Relaxed crystal structures

Ti4CrAl15 (I4/m), relaxed in PBEsol:
{"group": "I4/m", "cell": {"a": 8.476, "c": 8.456}, "sites": [["Cr", "2a", 0, 0, 0], ["Ti", "8h", 0.2, 0.4031, 0], ["Al", "2b", 0, 0, 0.5], ["Al", "8h", 0.2935, 0.098, 0], ["Al", "4d", 0, 0.5, 0.25], ["Al", "16i", 0.1004, 0.1988, 0.2498]]}

Ti3CrGe8 (C222), relaxed in PBEsol:
{"group": "C222", "cell": {"a": 8.446, "b": 4.93, "c": 8.675}, "sites": [["Cr", "2a", 0, 0, 0], ["Ti", "2c", 0.5, 0, 0.5], ["Ti", "4k", 0.25, 0.25, 0.2494], ["Ge", "4e", 0.3293, 0, 0], ["Ge", "4f", 0.1665, 0, 0.5], ["Ge", "8l", 0.5825, 0.252, 0.2455]]}

Ti4CrGa14Ge (I4/m), relaxed in PBEsol:
{"group": "I4/m", "cell": {"a": 8.331, "c": 8.629}, "sites": [["Cr", "2a", 0, 0, 0], ["Ti", "8h", 0.205, 0.406, 0], ["Ge", "2b", 0, 0, 0.5], ["Ga", "8h", 0.2945, 0.0972, 0], ["Ga", "4d", 0, 0.5, 0.25], ["Ga", "16i", 0.1004, 0.2003, 0.2459]]}
